Relaxed structures from a DFT study of SiMe3Cl adsorbed on hydroxylated wurtzite ZnO(10-10), with 3.0 terminal OH, 3.0 bridging OH and 3.0 H2O per nm²

They can include metastable forms and reference structures, such as a clean host or a free molecule. Learned potentials proposed many of the starting structures, and made any amorphous part.

A slab (C3ClH41O80SiZn64), relaxed in r2SCAN+rVV10 with the first 88 atoms held:
190
Lattice="12.9027 0 0 0 10.3924 0 0 0 35" pbc="T T F"
H 1.854 4.167 5.003
H 8.318 4.17 5.008
H 1.847 9.373 5
H 8.319 9.37 5.009
H 6.069 4.037 5.57
H 12.515 4.037 5.569
H 6.075 9.238 5.571
H 12.517 9.236 5.568
O 1.286 4.003 5.761
O 5.088 4.026 5.765
O 7.744 4.007 5.762
O 11.533 4.026 5.764
O 1.282 9.206 5.76
O 5.092 9.226 5.764
O 7.747 9.205 5.763
O 11.533 9.224 5.76
H 4.942 3.122 6.176
H 11.389 3.121 6.174
H 4.946 8.321 6.171
H 11.388 8.32 6.169
H 1.544 2.453 6.562
H 7.999 2.456 6.565
H 1.546 7.647 6.561
H 8.002 7.651 6.565
O 4.84 1.925 7.349
O 11.291 1.925 7.347
Zn 1.596 5.087 7.326
Zn 8.048 5.091 7.327
O 4.841 7.121 7.347
O 11.292 7.121 7.347
Zn 1.595 10.286 7.326
Zn 8.048 10.287 7.33
Zn 4.858 0.016 7.388
Zn 11.307 0.016 7.384
O 1.598 1.899 7.387
O 8.049 1.902 7.389
Zn 4.857 5.213 7.388
Zn 11.308 5.212 7.388
O 1.599 7.095 7.386
O 8.051 7.097 7.39
Zn 3.285 2.573 8.286
Zn 6.37 2.577 8.334
Zn 9.738 2.574 8.288
Zn 12.822 2.575 8.333
O 3.223 4.545 8.29
O 9.675 4.546 8.292
Zn 3.287 7.769 8.285
Zn 6.372 7.772 8.333
Zn 9.739 7.77 8.288
Zn 12.823 7.772 8.332
O 3.223 9.742 8.289
O 9.676 9.742 8.292
O 0.008 4.541 8.365
O 6.46 4.542 8.366
O 0.007 9.737 8.365
O 6.46 9.737 8.367
O 3.217 1.942 10.145
O 9.669 1.943 10.146
O 3.217 7.139 10.144
O 9.669 7.139 10.147
O 0 1.941 10.18
O 6.451 1.942 10.181
Zn 0.002 5.164 10.217
Zn 3.221 5.161 10.169
Zn 6.453 5.164 10.218
Zn 9.673 5.161 10.171
O 0 7.138 10.18
O 6.451 7.138 10.181
Zn 0.001 10.359 10.217
Zn 3.221 10.357 10.169
Zn 6.452 10.36 10.218
Zn 9.673 10.357 10.171
Zn 1.617 2.58 11.08
Zn 4.825 2.575 11.082
Zn 8.068 2.58 11.08
Zn 11.278 2.576 11.082
O 1.624 4.546 11.136
O 4.824 4.545 11.131
O 8.075 4.546 11.136
O 11.277 4.545 11.132
Zn 1.617 7.777 11.079
Zn 4.826 7.771 11.081
Zn 8.068 7.777 11.08
Zn 11.279 7.772 11.082
O 1.623 9.742 11.136
O 4.824 9.74 11.131
O 8.075 9.743 11.136
O 11.276 9.74 11.132
O 1.603 1.964 12.954
O 4.842 1.964 12.954
O 8.048 1.964 12.952
O 11.289 1.958 12.952
Zn 1.616 5.192 12.99
Zn 4.828 5.183 12.99
Zn 8.049 5.191 12.985
Zn 11.288 5.185 12.981
O 1.606 7.16 12.958
O 4.842 7.156 12.96
O 8.058 7.16 12.951
O 11.3 7.156 12.96
Zn 1.612 10.383 12.992
Zn 4.844 10.382 12.98
Zn 8.063 10.389 12.987
Zn 11.289 10.379 12.981
Zn 3.221 2.605 13.869
Zn 6.449 2.58 13.916
Zn 9.668 2.578 13.882
Zn 12.895 2.583 13.901
O 0.003 4.561 13.916
O 3.216 4.579 13.947
O 6.445 4.557 13.927
O 9.665 4.551 13.885
Zn 0.003 7.769 13.924
Zn 3.222 7.767 13.897
Zn 6.455 7.782 13.905
Zn 9.675 7.783 13.879
O 3.23 9.74 13.89
O 12.9 9.744 13.91
O 6.457 9.759 13.924
O 9.672 9.754 13.905
Zn 3.332 0.014 15.723
O 3.239 1.976 15.709
O 9.662 1.954 15.728
Zn 9.726 5.195 15.721
O 9.682 7.159 15.727
Zn 6.401 0.004 15.781
O 6.449 1.976 15.796
O 12.866 1.961 15.771
Zn 3.275 5.19 15.82
Zn 6.378 5.187 15.783
Zn 12.835 5.178 15.774
O 0.03 7.151 15.813
O 3.214 7.155 15.767
O 6.467 7.157 15.774
Zn 9.753 10.381 15.755
Zn 12.804 10.383 15.763
O 1.623 9.778 16.591
Zn 1.61 2.448 16.708
Zn 4.823 2.64 16.718
Zn 11.264 2.636 16.718
O 1.596 4.471 16.694
O 8.065 4.516 16.687
O 11.263 4.543 16.691
Zn 4.846 7.844 16.682
Zn 11.288 7.81 16.728
O 4.849 9.746 16.719
O 8.073 9.705 16.696
O 11.281 9.718 16.737
Zn 8.077 2.512 16.765
O 4.837 4.556 16.77
Zn 8.086 7.697 16.762
Zn 1.632 7.776 16.751
H 1.682 10.282 17.447
H 8.126 5.083 17.506
H 8.122 10.259 17.52
H 1.419 4.68 17.641
H 11.156 5.655 17.815
H 4.747 0.539 17.909
H 11.182 0.529 17.914
H 4.841 5.723 17.898
O 1.958 1.407 18.285
O 4.587 1.439 18.323
O 8.38 1.424 18.326
O 11.03 1.434 18.321
O 11.069 6.548 18.299
O 4.862 6.645 18.321
O 8.398 6.603 18.317
H 3.598 1.435 18.499
H 10.046 1.444 18.514
H 10.099 6.591 18.531
H 3.99 6.774 18.745
Cl 1.883 7.436 18.941
H 1.371 1.52 19.037
H 7.789 6.742 19.049
H 7.811 1.586 19.083
O 0.432 4.572 19.154
H 0.02 5.447 19.152
H 3.255 3.612 19.472
H 12.668 2.081 20.28
C 2.974 4.108 20.405
H 3.38 5.122 20.386
Si 1.123 4.139 20.621
C 0.46 2.439 21.047
H 1.249 1.695 21.182
H 3.463 3.565 21.218
H 0.964 6.387 21.643
C 0.618 5.386 21.907
H 12.797 2.471 21.982
H 12.434 5.42 22.02
H 1.042 5.127 22.881

A slab (C3ClH41O80SiZn64), relaxed in r2SCAN+rVV10 with the first 88 atoms held:
190
Lattice="12.9027 0 0 0 10.3924 0 0 0 35" pbc="T T F"
H 1.854 4.167 5.003
H 8.318 4.17 5.008
H 1.847 9.373 5
H 8.319 9.37 5.009
H 6.069 4.037 5.57
H 12.515 4.037 5.569
H 6.075 9.238 5.571
H 12.517 9.236 5.568
O 1.286 4.003 5.761
O 5.088 4.026 5.765
O 7.744 4.007 5.762
O 11.533 4.026 5.764
O 1.282 9.206 5.76
O 5.092 9.226 5.764
O 7.747 9.205 5.763
O 11.533 9.224 5.76
H 4.942 3.122 6.176
H 11.389 3.121 6.174
H 4.946 8.321 6.171
H 11.388 8.32 6.169
H 1.544 2.453 6.562
H 7.999 2.456 6.565
H 1.546 7.647 6.561
H 8.002 7.651 6.565
O 4.84 1.925 7.349
O 11.291 1.925 7.347
Zn 1.596 5.087 7.326
Zn 8.048 5.091 7.327
O 4.841 7.121 7.347
O 11.292 7.121 7.347
Zn 1.595 10.286 7.326
Zn 8.048 10.287 7.33
Zn 4.858 0.016 7.388
Zn 11.307 0.016 7.384
O 1.598 1.899 7.387
O 8.049 1.902 7.389
Zn 4.857 5.213 7.388
Zn 11.308 5.212 7.388
O 1.599 7.095 7.386
O 8.051 7.097 7.39
Zn 3.285 2.573 8.286
Zn 6.37 2.577 8.334
Zn 9.738 2.574 8.288
Zn 12.822 2.575 8.333
O 3.223 4.545 8.29
O 9.675 4.546 8.292
Zn 3.287 7.769 8.285
Zn 6.372 7.772 8.333
Zn 9.739 7.77 8.288
Zn 12.823 7.772 8.332
O 3.223 9.742 8.289
O 9.676 9.742 8.292
O 0.008 4.541 8.365
O 6.46 4.542 8.366
O 0.007 9.737 8.365
O 6.46 9.737 8.367
O 3.217 1.942 10.145
O 9.669 1.943 10.146
O 3.217 7.139 10.144
O 9.669 7.139 10.147
O 0 1.941 10.18
O 6.451 1.942 10.181
Zn 0.002 5.164 10.217
Zn 3.221 5.161 10.169
Zn 6.453 5.164 10.218
Zn 9.673 5.161 10.171
O 0 7.138 10.18
O 6.451 7.138 10.181
Zn 0.001 10.359 10.217
Zn 3.221 10.357 10.169
Zn 6.452 10.36 10.218
Zn 9.673 10.357 10.171
Zn 1.617 2.58 11.08
Zn 4.825 2.575 11.082
Zn 8.068 2.58 11.08
Zn 11.278 2.576 11.082
O 1.624 4.546 11.136
O 4.824 4.545 11.131
O 8.075 4.546 11.136
O 11.277 4.545 11.132
Zn 1.617 7.777 11.079
Zn 4.826 7.771 11.081
Zn 8.068 7.777 11.08
Zn 11.279 7.772 11.082
O 1.623 9.742 11.136
O 4.824 9.74 11.131
O 8.075 9.743 11.136
O 11.276 9.74 11.132
O 8.056 7.158 12.949
O 1.602 1.964 12.954
O 4.844 1.962 12.953
O 8.049 1.965 12.952
O 11.288 1.959 12.952
Zn 1.612 5.192 12.992
Zn 4.83 5.183 12.989
Zn 8.053 5.189 12.988
Zn 11.288 5.183 12.984
O 1.604 7.16 12.959
O 4.839 7.155 12.96
O 11.299 7.155 12.96
Zn 1.611 10.382 12.992
Zn 4.845 10.382 12.979
Zn 8.064 10.39 12.986
Zn 11.288 10.38 12.98
Zn 3.222 2.606 13.863
Zn 6.45 2.579 13.915
Zn 9.668 2.582 13.882
Zn 12.894 2.589 13.9
O 0.002 4.565 13.926
O 3.216 4.579 13.944
O 6.445 4.556 13.926
O 9.667 4.554 13.897
Zn 0 7.765 13.927
Zn 3.22 7.764 13.897
Zn 6.455 7.782 13.901
Zn 9.673 7.781 13.879
O 3.23 9.736 13.886
O 12.899 9.74 13.906
O 6.457 9.759 13.922
O 9.672 9.752 13.903
Zn 3.339 0.015 15.715
O 3.248 1.975 15.702
O 9.66 1.954 15.727
Zn 9.741 5.195 15.742
O 9.676 7.159 15.726
Zn 6.402 0.005 15.779
O 6.451 1.977 15.796
O 12.865 1.96 15.766
Zn 3.271 5.183 15.817
Zn 6.38 5.184 15.781
Zn 12.83 5.176 15.792
O 0.026 7.152 15.821
O 3.208 7.151 15.771
O 6.46 7.155 15.769
Zn 9.75 10.383 15.752
Zn 12.799 10.385 15.755
O 1.624 9.788 16.577
Zn 1.614 2.438 16.693
Zn 4.826 2.641 16.718
Zn 11.261 2.638 16.712
O 1.598 4.459 16.694
O 8.064 4.516 16.689
O 11.269 4.541 16.716
Zn 1.628 7.79 16.74
Zn 4.843 7.841 16.678
Zn 11.279 7.814 16.73
O 4.85 9.742 16.716
O 8.072 9.706 16.694
O 11.28 9.723 16.732
Zn 8.079 2.513 16.767
O 4.836 4.557 16.771
Zn 8.079 7.699 16.754
H 1.684 10.289 17.435
H 8.117 5.083 17.508
H 8.122 10.26 17.519
H 1.438 4.643 17.652
H 4.753 0.535 17.902
H 11.184 0.529 17.909
H 4.833 5.718 17.892
H 11.175 5.71 17.926
O 1.97 1.406 18.276
O 4.593 1.433 18.317
O 8.382 1.421 18.326
O 11.034 1.434 18.318
O 4.857 6.64 18.319
O 8.367 6.606 18.314
O 11.027 6.617 18.331
H 3.601 1.427 18.488
H 10.051 1.443 18.513
H 10.047 6.631 18.526
H 3.993 6.772 18.754
H 1.387 1.52 19.031
H 7.756 6.75 19.042
Cl 1.885 7.549 18.957
H 7.814 1.583 19.084
O 0.637 4.726 19.209
H 0.602 5.697 19.188
H 3.401 3.485 19.606
H 12.707 2.212 20.152
C 3.114 4.034 20.506
H 3.57 5.027 20.456
Si 1.261 4.168 20.664
C 0.459 2.507 20.977
H 1.188 1.711 21.153
H 3.555 3.513 21.36
H 1.24 6.37 21.795
H 12.727 2.554 21.866
C 0.81 5.386 21.997
H 12.629 5.501 22.073
H 1.18 5.052 22.969
